Relaxed structures from a DFT study of these cases:
- a Si dangling bond (backed by two Si and one O) with B in place of the Si near the interface of HfO2 on Si(001)
- a Si dangling bond (backed by two Si and one O) near the interface of HfO2 on Si(001)

They can include metastable forms and reference structures, such as a clean host or a free molecule. Learned potentials proposed many of the starting structures, and made any amorphous part.

A periodic cell (BH3Hf39O90Si103, charge -2), relaxed in r2SCAN:
236
Lattice="10.8885 0 0 0 10.8885 0 -0.3885 -0.5417 31.6355" pbc="T T T"
O 1.204 4.18 0.272
Si 7.613 8.376 0.398
O 1.352 9.309 0.382
Si 5.291 10.67 0.429
Si 0.161 10.472 0.469
Si 2.407 3.093 0.56
Si 7.439 3.177 0.749
Si 5.827 4.972 0.733
Si 0.017 5.255 0.655
B 2.131 8.511 1.135
Si 1.234 1.335 1.702
Si 9.297 9.474 1.716
Si 6.495 1.321 1.834
Si 3.822 9.423 1.838
Si 3.973 4.12 1.945
Si 9.32 4.066 1.919
Si 6.677 6.795 1.913
Si 1.229 6.853 1.913
Si 7.987 -0.011 3.118
Si 2.55 0.022 3.189
Si 10.712 2.627 3.154
Si 5.238 8.126 3.216
Si 10.622 8.143 3.206
Si 5.208 2.658 3.29
Si 2.583 5.484 3.259
Si 8.045 5.477 3.304
Si 9.341 1.314 4.547
Si 1.189 4.044 4.526
Si 1.138 9.535 4.532
Si 6.635 9.516 4.524
Si 3.869 1.323 4.649
Si 6.623 4.064 4.583
Si 3.905 6.809 4.646
Si 9.375 6.806 4.672
Si 5.282 -0.036 5.931
Si 10.683 -0.023 5.932
Si 8.002 2.692 5.917
Si 10.753 5.407 5.939
Si 2.511 8.176 5.926
Si 7.974 8.177 5.942
Si 2.516 2.71 5.953
Si 5.266 5.422 5.962
Si 1.153 1.343 7.297
Si 6.636 1.334 7.3
Si 3.897 4.061 7.324
Si 9.367 4.055 7.28
Si 1.199 6.782 7.319
Si 6.631 6.802 7.301
Si 3.902 9.505 7.287
Si 9.337 9.513 7.323
Si 2.544 -0.012 8.618
Si 8.016 5.438 8.615
Si 5.248 8.139 8.648
Si 7.983 -0.018 8.681
Si 5.27 2.69 8.659
Si 10.704 2.706 8.656
Si 2.555 5.43 8.69
Si 10.702 8.136 8.661
Si 3.882 1.325 10.013
Si 9.356 1.355 10.027
Si 1.177 4.053 10.042
Si 6.657 4.09 9.976
Si 9.356 6.761 10.033
Si 1.207 9.508 9.992
Si 6.596 9.497 10.029
Si 3.933 6.781 10.051
Si -0.136 -0.005 11.333
Si 8.012 2.758 11.342
Si 5.22 -0.027 11.376
Si 2.542 2.679 11.389
Si 5.307 5.4 11.374
Si 10.727 5.421 11.405
Si 7.947 8.094 11.353
Si 2.559 8.153 11.364
Si 6.573 1.437 12.624
Si 9.355 9.496 12.588
Si 3.945 4.026 12.722
Si 1.257 6.764 12.738
Si 1.193 1.326 12.79
Si 9.37 4.065 12.791
Si 6.63 6.731 12.802
Si 3.88 9.491 12.789
Si 7.988 0.054 13.776
Si 10.692 8.146 13.929
Si 5.267 2.691 14.122
Si 2.663 5.407 14.078
Si 5.223 8.084 14.125
Si 2.538 -0.024 14.18
Si -0.121 2.731 14.158
Si 8.002 5.377 14.191
Si 6.682 9.609 15.129
Si 9.232 1.324 15.281
Si 9.482 6.773 15.392
Si 1.11 9.422 15.405
Si 1.326 4.1 15.512
Si 3.963 1.3 15.565
Si 6.595 4.021 15.588
Si 3.935 6.714 15.628
Si 8.124 8.354 16.385
Si 10.326 -0.281 16.517
Si 1.991 7.623 16.619
Si 5.563 -0.014 16.728
Si 0.351 5.88 16.686
Si 7.679 2.291 16.755
Si 2.927 2.973 16.88
Si 5.159 5.199 17.083
O 9.18 9.496 17.19
O 6.636 1.111 17.332
O 7.013 7.655 17.317
O 4.053 4.014 17.602
H 8.382 2.84 17.946
O 10.606 0.425 18.001
H 2.192 8.074 18.018
O 5.027 9.886 17.966
O -0.016 5.425 18.208
O 2.378 2.345 18.307
O 5.762 5.756 18.52
Hf 5.991 8 18.99
Hf 9.235 10.228 19.273
Hf 0.998 1.392 19.427
O 7.719 8.987 19.407
O 1.685 10.297 19.54
O 3.922 7.891 19.576
Hf 3.692 9.996 19.682
O 10.586 2.84 19.779
O 8.089 0.891 19.876
O 4.324 1.067 19.931
Hf 10.128 4.864 19.938
O 8.591 6.159 19.852
O 5.968 3.014 20.03
Hf 3.926 3.174 20.139
O 10.116 8.752 20.298
Hf 6.83 4.968 20.411
O 2.479 4.568 20.47
O 8.504 3.778 20.619
O 5.49 9.748 20.631
O 6.521 7.136 20.727
O 10.492 0.381 20.768
Hf 6.248 0.919 20.758
O 4.816 5.072 21.028
O 2.079 1.971 21.055
Hf 3.351 6.626 21.122
Hf 8.382 7.854 21.158
Hf 9.22 2.018 21.352
O 0.347 5.278 21.535
Hf 0.866 9.59 21.463
O 1.526 7.651 21.572
O 2.96 10.076 21.628
O 7.629 9.897 21.895
O 7.329 1.949 22.173
O 4.031 2.901 22.206
Hf 1.675 3.808 22.262
O 4.43 7.672 22.328
O 9.148 6.361 22.422
O 6.905 4.956 22.473
O 5.257 0.499 22.643
O -0.22 2.825 22.554
Hf 3.211 0.885 22.716
Hf 5.706 9.126 22.741
O 3.043 5.439 22.925
O 10.198 8.743 22.854
Hf 0.172 6.769 22.99
Hf 5.023 4.53 23.192
O 7.416 7.962 23.245
O 1.081 -0.24 23.257
O 9.223 0.771 23.412
O 2.049 2.263 23.673
Hf 8.631 9.753 23.714
Hf 7.843 6.008 24.008
Hf 0.219 1.484 24.081
Hf 6.809 1.49 24.084
O 0.875 5.046 24.058
O 1.656 7.736 24.342
O 5.987 3.24 24.365
O 6.68 10.361 24.428
O 3.321 -0.237 24.484
O 5.739 5.987 24.511
O 9.954 6.659 24.841
O 4.98 8.594 24.756
Hf 2.631 5.992 24.943
O 3.677 4.24 25.089
O 8.559 4.42 25.219
Hf 1.682 9.587 25.258
O 0.268 2.862 25.54
O 5.154 1.344 25.611
O 8.87 9.618 25.71
O 0.736 0.402 25.793
O 8.005 1.513 25.777
Hf 10.534 4.809 25.769
O 7.669 7.045 25.837
Hf 4.798 10.28 25.896
Hf 5.693 7.258 26.092
Hf 4.396 2.998 26.41
O 3.682 6.833 26.481
O 1.432 5.666 26.55
Hf 9.427 7.773 26.568
O 0.372 8.706 26.728
O 3.068 9.498 26.785
Hf 7.824 3.28 26.863
O 5.964 4.171 26.898
O 6.242 9.196 27.056
Hf 8.029 -0.144 27.328
Hf 0.5 1.827 27.362
O 2.53 2.69 27.351
O 9.802 3.388 27.362
O 9.914 5.998 27.514
O 9.837 0.501 27.883
O 4.523 0.313 27.953
O 7.122 1.69 28.043
Hf 2.38 6.681 28.121
O 6.144 6.723 28.11
O 8.927 8.901 28.216
O 1.459 0.218 28.541
O 7.851 4.32 28.749
O 3.708 5.281 28.668
Hf -0.037 9.708 28.683
O 4.757 2.941 28.78
Hf 3.145 9.936 28.831
Hf 5.882 4.881 28.894
Hf 10.128 4.638 29.03
O 1.658 8.459 29.024
O 0.556 2.982 29.094
O 6.947 -0.464 29.206
Hf 2.531 3.62 29.169
O 1.242 5.379 29.189
O 4.351 8.379 29.204
Hf 6.343 8.463 29.195
Hf 5.66 1.158 29.302
O 7.473 7.357 30.498
O 10.325 10.14 30.542
O 4.392 -0.084 30.614
O 2.783 2.436 30.755
O 5.375 4.868 30.802
H 7.232 2.3 30.889
O 9.8 5.152 30.905
O 6.04 8.994 31.567

A periodic cell (BH3Hf39O90Si103, charge -1, net moment 1 μB), relaxed in r2SCAN:
236
Lattice="10.8885 0 0 0 10.8885 0 -0.3885 -0.5417 31.6355" pbc="T T T"
O 1.2 4.175 0.277
Si 7.617 8.378 0.393
O 1.352 9.312 0.382
Si 5.299 10.676 0.422
Si 0.158 10.473 0.46
Si 2.407 3.092 0.551
Si 0.012 5.252 0.645
Si 7.445 3.176 0.738
Si 5.829 4.971 0.723
B 2.132 8.511 1.124
Si 1.235 1.334 1.694
Si 9.3 9.473 1.712
Si 6.503 1.324 1.831
Si 3.828 9.424 1.828
Si 3.974 4.119 1.937
Si 9.319 4.063 1.915
Si 6.679 6.793 1.905
Si 1.229 6.85 1.902
Si 7.989 -0.012 3.116
Si 10.716 2.625 3.149
Si 2.551 0.018 3.183
Si 5.241 8.127 3.211
Si 10.629 8.142 3.202
Si 5.211 2.661 3.285
Si 2.583 5.482 3.253
Si 8.044 5.475 3.3
Si 9.342 1.314 4.54
Si 1.189 4.044 4.519
Si 1.141 9.533 4.527
Si 6.636 9.516 4.519
Si 3.87 1.322 4.637
Si 6.623 4.065 4.58
Si 3.906 6.809 4.636
Si 9.377 6.805 4.661
Si 5.282 -0.038 5.927
Si 10.685 -0.025 5.928
Si 2.515 2.71 5.946
Si 7.999 2.693 5.914
Si 10.753 5.405 5.935
Si 2.51 8.177 5.924
Si 7.973 8.177 5.937
Si 5.265 5.42 5.959
Si 1.155 1.343 7.29
Si 6.635 1.333 7.296
Si 3.896 4.059 7.319
Si 9.366 4.055 7.276
Si 1.198 6.781 7.314
Si 6.631 6.801 7.295
Si 3.902 9.505 7.283
Si 9.338 9.511 7.317
Si 2.542 -0.014 8.618
Si 8.013 5.435 8.615
Si 5.249 8.139 8.646
Si 7.982 -0.021 8.68
Si 5.269 2.69 8.659
Si 10.706 2.706 8.654
Si 2.553 5.426 8.689
Si 10.701 8.136 8.661
Si 3.88 1.326 10.011
Si 9.356 1.354 10.022
Si 1.175 4.051 10.04
Si 6.655 4.088 9.976
Si 3.931 6.781 10.045
Si 9.352 6.761 10.029
Si 1.206 9.507 9.99
Si 6.595 9.495 10.027
Si -0.136 -0.004 11.335
Si 8.011 2.756 11.343
Si 5.22 -0.03 11.377
Si 2.54 2.68 11.391
Si 5.304 5.4 11.375
Si 10.722 5.418 11.405
Si 7.943 8.093 11.357
Si 2.557 8.154 11.363
Si 6.574 1.434 12.625
Si 9.352 9.496 12.587
Si 3.94 4.029 12.724
Si 1.248 6.767 12.732
Si 1.191 1.326 12.791
Si 9.365 4.064 12.792
Si 6.625 6.73 12.804
Si 3.878 9.489 12.788
Si 7.985 0.051 13.788
Si 10.689 8.147 13.939
Si 5.267 2.694 14.126
Si 2.655 5.41 14.085
Si 5.218 8.085 14.131
Si 2.539 -0.026 14.184
Si -0.125 2.73 14.162
Si 7.997 5.374 14.196
Si 6.68 9.602 15.136
Si 9.234 1.323 15.289
Si 9.475 6.77 15.399
Si 1.113 9.42 15.414
Si 1.319 4.096 15.514
Si 3.962 1.302 15.565
Si 6.594 4.022 15.595
Si 3.929 6.719 15.633
Si 8.118 8.349 16.404
Si 10.326 -0.283 16.534
Si 1.986 7.622 16.637
Si 5.558 -0.016 16.738
Si 0.344 5.874 16.701
Si 7.679 2.291 16.769
Si 2.921 2.968 16.887
Si 5.153 5.201 17.093
O 9.177 9.492 17.192
O 6.636 1.108 17.331
O 6.996 7.653 17.321
O 4.044 4.016 17.591
O 10.599 0.424 18.008
H 8.38 2.839 17.96
H 2.178 8.067 18.037
O 5.017 9.886 17.964
O -0.015 5.419 18.217
O 2.37 2.334 18.302
O 5.752 5.755 18.526
Hf 5.985 7.997 19.01
Hf 9.232 10.226 19.286
Hf 0.997 1.39 19.441
O 7.72 8.981 19.406
O 1.68 10.292 19.539
O 3.917 7.886 19.576
Hf 3.686 9.993 19.69
O 10.581 2.836 19.782
O 8.585 6.151 19.847
O 8.087 0.89 19.878
O 4.325 1.06 19.932
O 5.971 3.009 20.028
Hf 10.122 4.857 19.951
Hf 3.932 3.167 20.163
O 10.118 8.744 20.296
Hf 6.83 4.959 20.423
O 2.48 4.559 20.475
O 8.504 3.773 20.635
O 5.491 9.734 20.626
O 6.521 7.13 20.737
O 10.49 0.375 20.774
Hf 6.247 0.906 20.763
O 4.816 5.062 21.036
O 2.081 1.964 21.061
Hf 3.345 6.617 21.126
Hf 8.386 7.848 21.162
Hf 9.216 2.011 21.364
O 0.348 5.273 21.538
Hf 0.863 9.581 21.467
O 1.525 7.644 21.573
O 2.956 10.068 21.63
O 7.63 9.891 21.89
O 7.321 1.942 22.177
O 4.039 2.887 22.217
Hf 1.671 3.803 22.27
O 4.426 7.666 22.327
O 9.146 6.349 22.417
O 6.904 4.944 22.481
O 5.253 0.481 22.644
O -0.221 2.82 22.557
Hf 3.208 0.873 22.726
Hf 5.707 9.114 22.742
O 10.192 8.734 22.848
O 3.041 5.433 22.926
Hf 0.169 6.763 22.992
Hf 5.021 4.524 23.202
O 7.42 7.957 23.245
O 1.079 -0.249 23.26
O 9.224 0.767 23.405
O 2.047 2.255 23.677
Hf 8.629 9.75 23.714
Hf 7.843 6.003 24.009
Hf 0.217 1.476 24.084
Hf 6.803 1.484 24.089
O 0.873 5.039 24.057
O 1.65 7.73 24.342
O 5.983 3.236 24.383
O 6.684 10.353 24.428
O 3.316 -0.248 24.489
O 5.738 5.984 24.51
O 9.95 6.653 24.838
O 4.98 8.588 24.753
Hf 2.628 5.989 24.942
O 3.674 4.237 25.085
O 8.558 4.414 25.216
Hf 1.679 9.579 25.261
O 0.266 2.855 25.541
O 5.15 1.333 25.604
O 8.878 9.613 25.708
O 0.732 0.393 25.796
O 8.006 1.509 25.773
Hf 10.531 4.801 25.766
O 7.667 7.039 25.837
Hf 4.797 10.271 25.896
Hf 5.69 7.252 26.091
Hf 4.398 2.994 26.4
O 1.428 5.658 26.548
O 3.678 6.828 26.48
Hf 9.423 7.766 26.568
O 0.373 8.694 26.737
O 3.068 9.487 26.788
Hf 7.821 3.279 26.858
O 5.96 4.173 26.896
O 6.244 9.192 27.052
Hf 8.03 -0.145 27.322
O 2.53 2.687 27.344
Hf 0.499 1.821 27.362
O 9.797 3.381 27.361
O 9.911 5.99 27.511
O 4.519 0.311 27.948
O 9.837 0.495 27.883
O 7.118 1.689 28.034
Hf 2.366 6.675 28.115
O 6.142 6.721 28.107
O 8.921 8.895 28.215
O 1.458 0.212 28.542
O 7.847 4.318 28.747
O 3.701 5.284 28.668
Hf -0.037 9.701 28.676
O 4.753 2.941 28.777
Hf 3.146 9.929 28.827
Hf 5.878 4.88 28.887
Hf 10.122 4.631 29.024
O 1.663 8.454 29.029
O 0.555 2.977 29.092
O 6.949 -0.461 29.203
Hf 2.531 3.619 29.159
O 1.235 5.373 29.189
O 4.371 8.397 29.22
Hf 6.358 8.465 29.182
Hf 5.656 1.157 29.29
O 7.48 7.359 30.498
O 10.318 10.135 30.537
O 4.397 -0.069 30.62
O 2.784 2.438 30.751
O 5.37 4.868 30.798
H 7.25 2.299 30.885
O 9.791 5.147 30.903
O 6.052 9.002 31.58

A periodic cell (BH3Hf39O90Si103, charge +1, net moment 1 μB), relaxed in r2SCAN:
236
Lattice="10.8885 0 0 0 10.8885 0 -0.3885 -0.5417 31.6355" pbc="T T T"
O 1.187 4.173 0.284
Si 7.615 8.383 0.387
O 1.343 9.32 0.382
Si 0.147 10.478 0.449
Si 5.301 10.683 0.413
Si 2.399 3.093 0.537
Si 0.001 5.254 0.632
Si 7.444 3.18 0.723
Si 5.824 4.971 0.711
B 2.127 8.515 1.11
Si 1.227 1.337 1.679
Si 9.294 9.476 1.705
Si 6.501 1.331 1.82
Si 3.824 9.429 1.81
Si 3.968 4.12 1.923
Si 9.309 4.066 1.903
Si 6.673 6.795 1.893
Si 1.222 6.852 1.883
Si 7.983 -0.008 3.103
Si 10.709 2.628 3.132
Si 2.545 0.02 3.163
Si 2.575 5.485 3.234
Si 5.233 8.13 3.193
Si 10.625 8.145 3.184
Si 5.206 2.666 3.27
Si 8.035 5.478 3.287
Si 9.336 1.318 4.52
Si 1.18 4.047 4.495
Si 1.135 9.536 4.504
Si 6.627 9.519 4.497
Si 3.864 1.324 4.612
Si 6.615 4.068 4.561
Si 3.898 6.812 4.612
Si 9.371 6.809 4.639
Si 5.273 -0.035 5.909
Si 10.679 -0.023 5.91
Si 2.507 2.714 5.925
Si 7.99 2.696 5.898
Si 5.256 5.424 5.941
Si 10.745 5.408 5.917
Si 2.5 8.181 5.907
Si 7.965 8.18 5.919
Si 1.149 1.346 7.264
Si 6.627 1.334 7.273
Si 3.886 4.061 7.292
Si 9.358 4.058 7.252
Si 1.189 6.783 7.289
Si 6.622 6.802 7.27
Si 3.893 9.508 7.259
Si 9.33 9.513 7.292
Si 2.533 -0.011 8.607
Si 5.26 2.693 8.646
Si 10.7 2.709 8.639
Si 8.001 5.435 8.604
Si 5.241 8.142 8.631
Si 10.692 8.138 8.649
Si 7.974 -0.019 8.668
Si 2.542 5.426 8.676
Si 3.872 1.329 9.992
Si 9.351 1.357 9.999
Si 1.168 4.051 10.021
Si 6.643 4.088 9.959
Si 3.922 6.782 10.021
Si 9.341 6.762 10.008
Si 1.196 9.509 9.97
Si 6.587 9.495 10.007
Si 10.743 -0.002 11.334
Si 8.003 2.756 11.339
Si 5.211 -0.031 11.375
Si 2.53 2.682 11.393
Si 5.292 5.403 11.372
Si 10.707 5.416 11.401
Si 7.931 8.095 11.358
Si 2.546 8.157 11.356
Si 6.569 1.43 12.614
Si 9.346 9.494 12.579
Si 3.929 4.035 12.715
Si 1.233 6.77 12.714
Si 1.182 1.326 12.785
Si 9.353 4.063 12.784
Si 6.614 6.731 12.798
Si 3.867 9.488 12.776
Si 7.979 0.048 13.817
Si 10.68 8.149 13.962
Si 5.266 2.698 14.135
Si 2.637 5.416 14.1
Si 5.203 8.086 14.14
Si 2.53 -0.03 14.192
Si -0.141 2.728 14.168
Si 7.983 5.372 14.208
Si 6.661 9.598 15.141
Si 9.229 1.327 15.307
Si 9.456 6.766 15.406
Si 1.11 9.42 15.43
Si 3.953 1.305 15.548
Si 1.295 4.093 15.506
Si 6.586 4.025 15.606
Si 3.913 6.728 15.639
Si 8.093 8.346 16.445
Si 10.314 10.602 16.565
Si 0.328 5.868 16.73
Si 1.977 7.625 16.668
Si 5.54 -0.016 16.759
Si 7.672 2.297 16.8
Si 2.897 2.96 16.893
Si 5.133 5.205 17.111
O 9.161 9.486 17.188
O 6.624 1.109 17.319
O 6.952 7.647 17.315
O 4.016 4.019 17.546
O 10.579 0.415 18.025
H 8.365 2.841 17.993
O 4.987 9.887 17.953
H 2.168 8.057 18.069
O -0.018 5.403 18.23
O 2.335 2.303 18.27
O 5.723 5.749 18.535
Hf 5.97 7.985 19.056
Hf 9.224 10.22 19.32
O 7.722 8.959 19.395
Hf 0.994 1.386 19.474
O 1.668 10.282 19.539
O 3.906 7.876 19.577
Hf 3.671 9.988 19.711
O 10.571 2.826 19.785
O 8.572 6.129 19.839
O 8.08 0.889 19.879
O 4.332 1.047 19.928
O 5.98 3.001 20.028
Hf 10.111 4.843 19.983
Hf 3.95 3.154 20.234
O 10.118 8.727 20.3
O 2.486 4.54 20.488
Hf 6.834 4.936 20.459
O 5.496 9.706 20.61
O 8.508 3.761 20.676
O 10.483 0.363 20.787
Hf 6.246 0.877 20.778
O 6.521 7.111 20.755
O 2.091 1.955 21.073
O 4.82 5.042 21.063
Hf 3.337 6.601 21.144
Hf 8.392 7.837 21.176
Hf 9.208 1.991 21.396
O 0.354 5.265 21.547
Hf 0.859 9.563 21.482
O 1.526 7.631 21.579
O 2.952 10.053 21.635
O 7.641 9.878 21.873
O 7.305 1.922 22.189
O 4.06 2.857 22.253
Hf 1.663 3.797 22.294
O 4.422 7.658 22.33
O 9.146 6.333 22.41
O 6.908 4.923 22.503
O 5.244 0.439 22.645
O -0.221 2.812 22.563
Hf 3.199 0.845 22.758
O 10.192 8.723 22.846
Hf 5.709 9.096 22.756
O 3.04 5.422 22.936
Hf 0.168 6.754 23.004
Hf 5.023 4.516 23.236
O 7.429 7.952 23.245
O 1.082 -0.254 23.262
O 9.228 0.76 23.396
O 2.044 2.246 23.687
Hf 8.631 9.746 23.72
Hf 7.849 5.996 24.02
Hf 0.214 1.466 24.097
Hf 6.794 1.474 24.107
O 0.871 5.028 24.062
O 1.643 7.721 24.348
O 5.991 3.234 24.419
O 6.697 10.341 24.425
O 3.305 -0.266 24.505
O 5.74 5.985 24.514
O 9.943 6.646 24.838
O 4.983 8.585 24.753
Hf 2.625 5.983 24.954
O 3.675 4.233 25.09
O 8.558 4.407 25.216
Hf 1.669 9.562 25.28
O 0.266 2.847 25.549
O 5.141 1.316 25.593
O 8.893 9.608 25.708
O 0.724 0.379 25.802
O 8.012 1.502 25.769
Hf 10.529 4.79 25.771
O 7.664 7.035 25.841
Hf 4.789 10.26 25.908
Hf 5.687 7.246 26.096
Hf 4.4 2.984 26.402
O 3.673 6.827 26.484
O 1.423 5.649 26.551
Hf 9.417 7.757 26.574
O 0.375 8.675 26.756
O 3.064 9.472 26.8
Hf 7.814 3.278 26.854
O 5.953 4.177 26.899
O 6.246 9.19 27.05
Hf 8.031 -0.146 27.318
O 2.528 2.683 27.342
Hf 0.497 1.815 27.37
O 9.79 3.372 27.362
O 9.906 5.98 27.51
O 4.51 0.31 27.944
O 9.834 0.488 27.888
O 7.105 1.687 28.018
Hf 2.351 6.672 28.118
O 6.142 6.721 28.107
O 8.912 8.888 28.216
O 1.453 0.206 28.548
O 7.84 4.312 28.747
O 3.693 5.289 28.67
Hf -0.041 9.695 28.676
O 4.747 2.943 28.775
Hf 3.142 9.923 28.834
Hf 5.873 4.882 28.88
Hf 10.113 4.623 29.02
O 1.665 8.451 29.046
O 0.552 2.974 29.095
Hf 2.529 3.621 29.15
O 6.949 -0.455 29.202
O 1.225 5.371 29.192
O 4.39 8.415 29.238
Hf 6.372 8.468 29.17
Hf 5.65 1.156 29.278
O 7.483 7.361 30.501
O 10.298 10.139 30.535
O 4.396 -0.055 30.627
O 2.781 2.441 30.749
O 5.357 4.874 30.796
H 7.267 2.302 30.879
O 9.773 5.148 30.901
O 6.059 9.013 31.597

A periodic cell (BH3Hf39O90Si103, charge +2), relaxed in r2SCAN:
236
Lattice="10.8885 0 0 0 10.8885 0 -0.3885 -0.5417 31.6355" pbc="T T T"
O 1.172 4.186 0.302
Si 7.608 8.405 0.391
O 1.329 9.337 0.396
Si 0.134 10.495 0.444
Si 5.296 10.705 0.413
Si 2.387 3.111 0.538
Si 10.874 5.27 0.628
Si 7.438 3.195 0.726
Si 5.819 4.985 0.709
B 2.116 8.534 1.116
Si 1.214 1.355 1.682
Si 9.284 9.496 1.714
Si 6.488 1.354 1.826
Si 3.816 9.451 1.81
Si 3.958 4.139 1.925
Si 9.294 4.085 1.907
Si 6.663 6.814 1.895
Si 1.206 6.867 1.883
Si 7.969 0.015 3.107
Si 10.694 2.646 3.133
Si 2.531 0.037 3.162
Si 2.559 5.502 3.233
Si 5.221 8.148 3.192
Si 10.613 8.165 3.187
Si 5.193 2.688 3.276
Si 8.021 5.499 3.289
Si 9.329 1.329 4.522
Si 1.172 4.056 4.494
Si 1.131 9.546 4.503
Si 6.621 9.532 4.496
Si 3.858 1.334 4.61
Si 6.612 4.08 4.564
Si 3.893 6.821 4.608
Si 9.366 6.82 4.639
Si 5.263 -0.022 5.911
Si 10.669 -0.011 5.912
Si 2.496 2.727 5.924
Si 7.982 2.71 5.902
Si 5.246 5.439 5.943
Si 10.736 5.42 5.919
Si 2.491 8.193 5.907
Si 7.955 8.196 5.918
Si 1.151 1.347 7.26
Si 6.628 1.337 7.271
Si 3.887 4.061 7.286
Si 9.359 4.061 7.252
Si 1.191 6.784 7.285
Si 6.626 6.806 7.266
Si 3.894 9.508 7.255
Si 9.331 9.515 7.289
Si 2.529 -0.007 8.608
Si 5.256 2.699 8.647
Si 10.698 2.715 8.639
Si 7.998 5.441 8.605
Si 5.239 8.148 8.632
Si 10.69 8.143 8.649
Si 7.97 -0.014 8.67
Si 2.54 5.431 8.676
Si 3.878 1.325 9.987
Si 9.359 1.353 9.994
Si 1.176 4.045 10.017
Si 6.649 4.085 9.954
Si 3.93 6.776 10.015
Si 9.35 6.759 10.004
Si 1.201 9.504 9.966
Si 6.594 9.491 10.003
Si 10.746 -0.003 11.335
Si 8.007 2.756 11.338
Si 5.213 -0.033 11.376
Si 2.534 2.679 11.395
Si 5.295 5.402 11.374
Si 10.711 5.414 11.403
Si 7.935 8.094 11.361
Si 2.549 8.154 11.354
Si 6.578 1.423 12.607
Si 9.357 9.485 12.577
Si 3.938 4.027 12.711
Si 1.244 6.761 12.709
Si 1.189 1.317 12.781
Si 9.36 4.056 12.779
Si 6.623 6.725 12.795
Si 3.873 9.48 12.77
Si 7.986 0.043 13.824
Si 10.689 8.143 13.966
Si 5.276 2.694 14.138
Si 2.644 5.409 14.103
Si 5.208 8.081 14.141
Si 2.534 -0.039 14.193
Si -0.138 2.721 14.166
Si 7.987 5.366 14.212
Si 6.659 9.595 15.136
Si 9.235 1.325 15.309
Si 9.461 6.761 15.402
Si 1.117 9.414 15.433
Si 3.959 1.301 15.535
Si 1.294 4.087 15.496
Si 6.593 4.02 15.607
Si 3.919 6.724 15.637
Si 8.091 8.344 16.455
Si 10.317 10.597 16.571
Si 0.333 5.864 16.736
Si 1.986 7.622 16.673
Si 5.542 -0.019 16.766
Si 7.679 2.295 16.811
Si 2.896 2.953 16.891
Si 5.135 5.201 17.115
O 9.161 9.481 17.18
O 6.627 1.106 17.312
O 6.943 7.64 17.307
O 4.013 4.016 17.525
O 4.984 9.883 17.944
O 10.58 0.408 18.027
H 8.372 2.836 18.003
H 2.183 8.051 18.073
O -0.011 5.391 18.229
O 2.327 2.284 18.251
O 5.721 5.743 18.534
Hf 5.971 7.976 19.068
Hf 9.228 10.216 19.327
O 7.728 8.95 19.386
Hf 1 1.382 19.483
O 1.669 10.274 19.536
O 3.908 7.868 19.574
Hf 3.67 9.982 19.717
O 10.574 2.82 19.783
O 8.575 6.12 19.832
O 8.084 0.885 19.875
O 4.342 1.038 19.925
O 5.99 2.996 20.022
Hf 10.112 4.836 19.989
Hf 3.965 3.144 20.259
O 10.123 8.719 20.297
O 2.495 4.528 20.49
Hf 6.841 4.925 20.468
O 5.502 9.691 20.601
O 8.516 3.755 20.686
O 10.487 0.357 20.788
Hf 6.253 0.858 20.78
O 6.526 7.102 20.757
O 2.102 1.949 21.074
O 4.827 5.032 21.071
Hf 3.339 6.59 21.147
Hf 8.4 7.83 21.176
Hf 9.211 1.982 21.402
O 0.36 5.26 21.545
Hf 0.861 9.554 21.483
O 1.53 7.624 21.579
O 2.954 10.046 21.634
O 7.646 9.875 21.864
O 7.304 1.913 22.188
O 4.078 2.84 22.266
Hf 1.663 3.792 22.298
O 4.425 7.651 22.327
O 9.149 6.325 22.404
O 6.914 4.913 22.508
O 5.246 0.419 22.643
O -0.216 2.806 22.563
Hf 3.201 0.833 22.766
O 10.192 8.716 22.841
Hf 5.713 9.085 22.757
O 3.044 5.413 22.937
Hf 0.17 6.749 23.004
Hf 5.03 4.508 23.245
O 7.436 7.949 23.242
O 1.084 -0.262 23.263
O 9.233 0.756 23.39
O 2.047 2.239 23.687
Hf 8.634 9.743 23.718
Hf 7.853 5.994 24.019
Hf 0.217 1.459 24.099
Hf 6.792 1.47 24.106
O 0.872 5.021 24.06
O 1.641 7.714 24.349
O 6.008 3.236 24.434
O 6.704 10.335 24.426
O 3.303 -0.279 24.506
O 5.741 5.983 24.512
O 9.943 6.642 24.835
O 4.985 8.58 24.75
Hf 2.626 5.977 24.953
O 3.678 4.225 25.089
O 8.559 4.406 25.211
Hf 1.669 9.555 25.281
O 0.266 2.841 25.549
O 5.132 1.312 25.577
O 8.905 9.605 25.704
O 0.726 0.372 25.805
O 8.016 1.498 25.763
Hf 10.528 4.783 25.768
O 7.663 7.032 25.84
Hf 4.792 10.255 25.904
Hf 5.685 7.24 26.094
Hf 4.397 2.976 26.402
O 1.42 5.64 26.548
O 3.67 6.822 26.484
Hf 9.416 7.752 26.572
Hf 7.806 3.28 26.842
O 0.38 8.664 26.766
O 3.068 9.464 26.801
O 5.943 4.179 26.901
O 6.251 9.19 27.046
Hf 8.033 -0.143 27.309
O 2.525 2.682 27.342
Hf 0.494 1.812 27.371
O 9.782 3.366 27.359
O 9.904 5.974 27.506
O 4.507 0.316 27.934
O 9.834 0.482 27.887
O 7.098 1.689 28.004
Hf 2.334 6.668 28.112
O 6.14 6.722 28.106
O 8.907 8.883 28.214
O 1.45 0.204 28.551
O 7.833 4.313 28.743
O 3.683 5.296 28.675
Hf -0.041 9.691 28.672
O 4.741 2.947 28.781
Hf 3.143 9.921 28.826
Hf 5.867 4.883 28.876
Hf 10.1 4.618 29.014
O 0.546 2.973 29.095
Hf 2.522 3.625 29.145
O 1.672 8.45 29.053
O 6.952 -0.448 29.199
O 1.213 5.369 29.192
Hf 6.389 8.474 29.155
Hf 5.647 1.159 29.266
O 4.415 8.443 29.258
O 7.484 7.38 30.513
O 10.285 10.143 30.533
O 4.397 -0.03 30.633
O 2.772 2.458 30.757
O 5.354 4.885 30.797
H 7.271 2.312 30.888
O 9.757 5.154 30.898
O 6.063 9.04 31.627
